Relaxed structures: Im-3m Na(100) on Fm-3m NaCl(100)

8 cells of Na(100) on 9 of NaCl(100), with [011] along [011]; the film is strained by −0.5% and −0.5% in the plane and +1.1% along its normal. The learned potential PET-MAD placed the film on the substrate, for up to three pairs of terminations. DFT then relaxed up to 6 Å on each side of the interface, with the rest of the substrate held and the rest of the film rigid, and the same atoms of each slab alone.

The interface (Cl63Na111), relaxed in r2SCAN+rVV10:
174
Lattice="11.7764 0 0 0 11.7764 0 0 0 44.8" pbc="T T F"
Cl 1.966 1.96 7.243
Cl 5.891 1.96 7.243
Cl 9.816 1.96 7.243
Cl 1.966 5.886 7.243
Cl 5.891 5.886 7.243
Cl 9.816 5.886 7.243
Cl 1.966 9.811 7.243
Cl 5.891 9.811 7.243
Cl 9.816 9.811 7.243
Na 0.003 -0.001 7.35
Na 3.929 -0.001 7.35
Na 7.854 -0.001 7.35
Na 0.003 3.925 7.35
Na 3.929 3.925 7.35
Na 7.854 3.925 7.35
Na 0.003 7.85 7.35
Na 3.929 7.85 7.35
Na 7.854 7.85 7.35
Cl 0.003 -0.001 10.089
Cl 3.928 -0.001 10.089
Cl 7.853 -0.001 10.089
Na 1.974 1.968 10.057
Na 5.899 1.968 10.057
Na 9.825 1.968 10.057
Cl 0.003 3.925 10.089
Cl 3.928 3.925 10.089
Cl 7.853 3.925 10.089
Na 1.974 5.893 10.057
Na 5.899 5.893 10.057
Na 9.825 5.893 10.057
Cl 0.003 7.85 10.089
Cl 3.928 7.85 10.089
Cl 7.853 7.85 10.089
Na 1.974 9.819 10.057
Na 5.899 9.819 10.057
Na 9.825 9.819 10.057
Na 0 0 12.856
Na 3.925 0 12.856
Na 7.851 0 12.856
Cl 1.963 1.963 12.856
Cl 5.888 1.963 12.856
Cl 9.814 1.963 12.856
Na 0 3.925 12.856
Na 3.925 3.925 12.856
Na 7.851 3.925 12.856
Cl 1.963 5.888 12.856
Cl 5.888 5.888 12.856
Cl 9.814 5.888 12.856
Na 0 7.851 12.856
Na 3.925 7.851 12.856
Na 7.851 7.851 12.856
Cl 1.963 9.814 12.856
Cl 5.888 9.814 12.856
Cl 9.814 9.814 12.856
Cl 0 0 15.631
Cl 3.925 0 15.631
Cl 7.851 0 15.631
Na 1.963 1.963 15.631
Na 5.888 1.963 15.631
Na 9.814 1.963 15.631
Cl 0 3.925 15.631
Cl 3.925 3.925 15.631
Cl 7.851 3.925 15.631
Na 1.963 5.888 15.631
Na 5.888 5.888 15.631
Na 9.814 5.888 15.631
Cl 0 7.851 15.631
Cl 3.925 7.851 15.631
Cl 7.851 7.851 15.631
Na 1.963 9.814 15.631
Na 5.888 9.814 15.631
Na 9.814 9.814 15.631
Na 0 0 18.407
Na 3.925 0 18.407
Na 7.851 0 18.407
Cl 1.963 1.963 18.407
Cl 5.888 1.963 18.407
Cl 9.814 1.963 18.407
Na 0 3.925 18.407
Na 3.925 3.925 18.407
Na 7.851 3.925 18.407
Cl 1.963 5.888 18.407
Cl 5.888 5.888 18.407
Cl 9.814 5.888 18.407
Na 0 7.851 18.407
Na 3.925 7.851 18.407
Na 7.851 7.851 18.407
Cl 1.963 9.814 18.407
Cl 5.888 9.814 18.407
Cl 9.814 9.814 18.407
Cl 3.932 0 21.169
Cl 11.771 0.005 21.168
Na 1.956 1.955 21.207
Na 5.886 1.971 21.206
Na 9.808 1.957 21.208
Cl 3.907 3.919 21.168
Cl 7.855 3.921 21.169
Cl 11.774 3.923 21.221
Na 1.959 5.886 21.196
Na 5.885 5.881 21.194
Na 9.806 5.882 21.206
Cl 3.923 7.849 21.172
Cl 11.769 7.834 21.165
Cl 7.849 7.857 21.168
Na 1.955 9.811 21.194
Na 5.88 9.806 21.177
Na 9.82 9.813 21.203
Cl 7.839 11.767 21.177
Na 11.767 0.007 23.945
Na 3.897 3.934 23.926
Na 7.859 3.92 23.945
Cl 5.881 5.875 23.928
Na 0 7.831 23.923
Na 3.925 7.853 23.947
Na 7.829 7.861 23.922
Cl 1.947 9.809 23.928
Na 3.932 11.757 23.923
Na 7.834 11.761 23.931
Cl 1.978 1.925 24.012
Cl 9.778 1.927 23.988
Cl 5.872 1.995 23.992
Na 11.752 3.902 24.042
Cl 1.958 5.899 23.999
Cl 9.774 5.905 24.011
Cl 5.88 9.809 23.986
Cl 9.839 9.801 23.98
Na 2.299 6.233 26.901
Na 9.064 6.262 26.944
Na 5.829 9.773 26.856
Na 2.334 1.176 26.954
Na 5.781 3.326 26.981
Na 11.294 9.681 27.011
Na 9 1.101 27.163
Na 11.522 3.657 27.813
Na 5.657 6.607 28.874
Na 2.718 9.568 28.912
Na 5.63 0.675 29.192
Na 8.55 9.538 29.167
Na 2.929 3.697 29.366
Na 8.406 3.743 29.438
Na 11.564 6.833 29.379
Na 11.614 0.554 29.465
Na 2.791 6.695 31.434
Na 5.609 9.506 31.397
Na 2.779 0.673 31.499
Na 8.557 0.694 31.482
Na 11.563 3.706 31.531
Na 8.531 6.684 31.487
Na 5.643 3.703 31.59
Na 11.565 9.552 31.591
Na 5.657 0.736 33.882
Na 11.546 0.736 33.882
Na 2.713 3.68 33.882
Na 8.601 3.68 33.882
Na 5.657 6.624 33.882
Na 11.546 6.624 33.882
Na 2.713 9.568 33.882
Na 8.601 9.568 33.882
Na 2.705 0.725 35.983
Na 8.593 0.725 35.983
Na 5.649 3.669 35.983
Na 11.537 3.669 35.983
Na 2.705 6.613 35.983
Na 8.593 6.613 35.983
Na 5.649 9.557 35.983
Na 11.537 9.557 35.983
Na 5.65 0.728 38.114
Na 11.539 0.728 38.114
Na 2.706 3.672 38.114
Na 8.594 3.672 38.114
Na 5.65 6.616 38.114
Na 11.539 6.616 38.114
Na 2.706 9.561 38.114
Na 8.594 9.561 38.114

The strained slab of Im-3m Na(100) alone (Na48), relaxed in r2SCAN+rVV10:
48
Lattice="11.7764 0 0 0 11.7764 0 0 0 24" pbc="T T F"
Na 2.725 0.749 6.465
Na 8.608 0.751 6.456
Na 5.663 3.688 6.46
Na 11.561 3.691 6.463
Na 2.722 6.631 6.463
Na 8.608 6.628 6.46
Na 5.664 9.578 6.46
Na 11.555 9.575 6.462
Na 5.665 0.745 8.682
Na 11.549 0.745 8.675
Na 2.726 3.692 8.684
Na 8.608 3.691 8.68
Na 5.664 6.634 8.68
Na 11.553 6.635 8.682
Na 2.718 9.579 8.678
Na 8.606 9.578 8.676
Na 2.713 0.744 10.847
Na 11.552 3.686 10.849
Na 2.716 6.635 10.85
Na 8.608 0.745 10.852
Na 5.665 3.689 10.856
Na 8.607 6.635 10.85
Na 5.66 9.578 10.852
Na 11.549 9.579 10.851
Na 5.66 0.747 13.071
Na 11.549 0.747 13.071
Na 2.716 3.691 13.071
Na 8.604 3.691 13.071
Na 5.66 6.635 13.071
Na 11.549 6.635 13.071
Na 2.716 9.579 13.071
Na 8.604 9.579 13.071
Na 2.708 0.736 15.172
Na 8.596 0.736 15.172
Na 5.652 3.68 15.172
Na 11.54 3.68 15.172
Na 2.708 6.624 15.172
Na 8.596 6.624 15.172
Na 5.652 9.568 15.172
Na 11.54 9.568 15.172
Na 5.653 0.739 17.303
Na 11.541 0.739 17.303
Na 2.709 3.683 17.303
Na 8.597 3.683 17.303
Na 5.653 6.627 17.303
Na 11.541 6.627 17.303
Na 2.709 9.571 17.303
Na 8.597 9.571 17.303
